Relaxed point defects in TiNb3Co4Ge4 (P-43m)

Each is one defect in a periodic cell, named by the atoms that it adds and removes. Nearby atoms may have rearranged, and its site needn't be the most stable one. Unless it was free, the lattice is the bulk crystal's, which may come from another functional.

One Ti vacancy (Co16Ge16Nb12Ti3, net moment 2.2 μB), relaxed in r2SCAN:
47
Lattice="5.6605 5.6605 5.6605 5.6605 -5.6605 5.6605 5.6605 -5.6605 -5.6605" pbc="T T T"
Ge 8.471 -8.471 -2.848
Ge 5.658 -5.657 -2.794
Nb 8.487 -5.665 -2.833
Nb 5.636 -2.827 -2.819
Co 7.093 -7.092 -1.41
Co 4.222 -4.222 -1.423
Nb 8.553 -8.552 -0.086
Ge 8.48 -5.672 0.001
Ti 11.31 -5.659 -0.01
Ti 5.649 -5.649 0.001
Nb 2.826 -2.826 0.006
Ge 5.66 -2.818 0.013
Nb 8.488 -2.839 -0.023
Ge 8.473 -0.018 0.02
Co 12.662 -9.974 1.343
Co 9.975 -1.341 1.343
Co 9.875 -7.097 1.413
Co 7.072 -4.214 1.438
Co 4.25 -1.431 1.433
Ge 8.463 -8.463 2.83
Ge 5.679 -5.678 2.812
Ge 11.333 -5.659 2.82
Nb 8.5 -5.636 2.829
Ge 8.489 -2.802 2.804
Nb 11.326 -2.826 2.828
Ge 5.66 -0.011 2.82
Nb 8.488 0.025 2.841
Nb 5.636 2.821 2.829
Nb 5.574 -2.892 2.893
Co 12.758 -7.071 4.216
Co 9.896 -4.222 4.223
Co 7.072 -1.436 4.215
Co 4.222 1.425 4.223
Co 7.002 -7.002 4.316
Co 16.825 -5.507 5.508
Nb 8.5 -2.827 5.638
Ge 8.525 -5.657 5.659
Ti 11.321 -5.649 5.65
Ge 5.679 -2.811 5.68
Ge 11.333 -2.819 5.661
Ge 8.48 0.001 5.673
Ge 5.658 2.796 5.659
Co 12.758 -4.214 7.073
Co 9.875 -1.411 7.098
Co 7.093 1.411 7.094
Ge 8.463 -2.828 8.464
Nb 8.553 0.087 8.554

One Nb vacancy (Co16Ge16Nb11Ti4, net moment 2.9 μB), relaxed in r2SCAN:
47
Lattice="5.6605 5.6605 5.6605 5.6605 -5.6605 5.6605 5.6605 -5.6605 -5.6605" pbc="T T T"
Nb 5.663 -2.853 -2.796
Co 7.187 -6.979 -1.54
Co 4.226 -4.21 -1.387
Co 7.038 -1.422 -1.389
Nb 8.536 -8.488 -0.022
Ti 11.318 -5.741 0.005
Ti 5.651 -5.616 -0.016
Nb 8.439 -2.861 -0.031
Ge 5.622 -2.787 0.031
Ti 11.311 -0.067 -0.006
Ge 8.454 -5.679 0.055
Co 9.926 -7.114 1.418
Co 7.032 -4.207 1.422
Co 9.887 -1.472 1.366
Co 1.526 1.297 1.519
Co 4.018 -1.161 1.659
Ge 14.127 -8.449 2.811
Nb 8.484 -5.671 2.819
Ge 11.316 -5.671 2.82
Ge 14.126 -2.897 2.831
Ge 8.485 -2.841 2.818
Nb 11.323 -2.828 2.774
Ge 5.778 -0.01 2.82
Nb 8.519 -0.011 2.819
Ge 11.286 -0.01 2.82
Ge 8.485 2.82 2.822
Nb 5.637 -2.83 2.876
Co 4.029 1.148 3.991
Co 9.926 -4.228 4.221
Co 7.033 4.185 4.218
Co 4.264 -4.257 4.256
Co 7.086 -1.462 4.263
Ge 8.453 -5.661 5.582
Ge 14.148 -5.673 5.645
Ti 11.316 -5.601 5.637
Ge 11.368 -2.779 5.596
Ge 5.62 2.762 5.606
Ge 5.708 -2.904 5.703
Nb 8.536 -2.854 5.663
Ge 8.488 -0.009 5.654
Nb 8.438 2.84 5.671
Co 12.748 -4.22 7.037
Co 9.924 -1.425 7.045
Co 7.039 1.4 7.029
Nb 11.298 -2.851 8.425
Nb 8.486 -0.012 8.48
Ge 11.308 -0.011 8.48

One Co vacancy (Co15Ge16Nb12Ti4, net moment 2.1 μB), relaxed in r2SCAN:
47
Lattice="5.6605 5.6605 5.6605 5.6605 -5.6605 5.6605 5.6605 -5.6605 -5.6605" pbc="T T T"
Nb 5.755 -2.907 -2.907
Ge 2.853 -2.829 -2.829
Co 7.092 -7.06 -1.439
Co 4.261 -4.229 -1.439
Co 1.413 -1.403 -1.403
Co 7.068 -1.437 -1.437
Ti 5.667 -5.655 0.023
Ge 8.494 -5.662 -0.02
Ge 5.659 -2.827 -0.019
Nb 8.487 -2.834 0.018
Ti 0.019 0.018 0.018
Ge 2.871 -0.038 -0.038
Ti 5.683 0.006 0.006
Ge 8.495 -0.005 -0.005
Co 9.921 -7.1 1.431
Co 7.081 -4.24 1.422
Co 4.221 -1.4 1.431
Co 9.918 -1.403 1.413
Co 7.083 1.42 1.42
Nb 8.489 -5.656 2.808
Ge 11.32 -5.68 2.834
Nb 11.325 -2.853 2.828
Ge 2.831 -2.807 2.831
Nb 5.665 -2.832 2.808
Ge 5.641 -0.001 2.834
Nb 8.468 0.004 2.828
Nb 2.753 0.095 2.753
Nb 5.679 2.827 2.827
Ge 8.492 -2.829 2.853
Ge 11.283 -0.038 2.871
Ge 2.861 2.861 2.861
Co 4.223 1.407 4.223
Co 4.257 -4.247 4.257
Co 9.882 -4.229 4.261
Co 7.092 -1.439 4.261
Ge 5.622 -2.79 5.622
Ge 11.302 -2.827 5.659
Nb 14.129 -2.832 5.665
Ti 5.667 0.023 5.666
Ge 8.494 -0.02 5.659
Ge 5.655 2.834 5.655
Nb 8.489 2.808 5.665
Nb 8.414 -2.908 5.755
Co 9.884 -1.437 7.067
Co 7.081 1.422 7.081
Nb 8.487 0.018 8.487
Ge 11.316 -0.005 8.495

One Ge vacancy (Co16Ge15Nb12Ti4), relaxed in r2SCAN:
47
Lattice="5.6605 5.6605 5.6605 5.6605 -5.6605 5.6605 5.6605 -5.6605 -5.6605" pbc="T T T"
Ge 5.668 -5.653 -2.78
Ge 2.83 -2.83 -2.83
Nb 5.619 -2.83 -2.83
Co 1.431 -1.415 -1.415
Co 7.09 -1.429 -1.429
Ti 5.711 -0.051 -0.051
Nb 8.491 -8.491 0
Ge 8.441 -5.653 -0.007
Ge 5.668 -2.88 -0.007
Nb 2.83 -2.83 0
Nb 8.491 -2.83 0.041
Ge 2.88 0.007 0.007
Ge 8.541 -0.007 -0.007
Ti 0.051 0.051 0.051
Co 9.89 -7.075 1.415
Co 7.076 -4.246 1.431
Co 4.246 -1.431 1.415
Co 9.906 -1.415 1.431
Co 1.429 1.429 1.429
Co 7.091 1.415 1.415
Nb 8.491 -5.66 2.83
Ge 11.328 -5.667 2.78
Ge 2.83 -2.83 2.83
Nb 5.661 -2.83 2.83
Ge 8.491 -2.83 2.83
Nb 11.321 -2.83 2.83
Nb 2.83 -0.041 2.83
Ge 5.654 0.007 2.78
Nb 8.491 0 2.83
Nb 5.702 2.83 2.83
Co 4.246 -4.23 4.245
Co 9.906 -4.245 4.23
Co 7.076 -1.415 4.23
Co 12.736 -1.431 4.246
Co 4.231 1.43 4.231
Co 9.89 1.415 4.246
Nb 8.491 -2.83 5.619
Ti 5.61 0.051 5.61
Ge 11.314 -2.88 5.668
Ge 5.668 -2.78 5.667
Ti 11.27 -0.051 5.711
Ge 8.441 -0.007 5.668
Ge 5.654 2.88 5.653
Co 9.891 -1.43 7.09
Co 7.076 1.431 7.075
Nb 8.491 0.041 8.491
Ge 11.314 -0.007 8.541
